Relaxed crystal structures

LaB12 (Fm-3m), relaxed in r2SCAN:
{"group": "Fm-3m", "cell": {"a": 7.629}, "sites": [["La", "4a", 0, 0, 0], ["B", "48i", 0.5, 0.168, 0.168]]}

CaB12 (Fm-3m), relaxed in r2SCAN:
{"group": "Fm-3m", "cell": {"a": 7.508}, "sites": [["Ca", "4a", 0, 0, 0], ["B", "48i", 0.5, 0.1681, 0.1681]]}
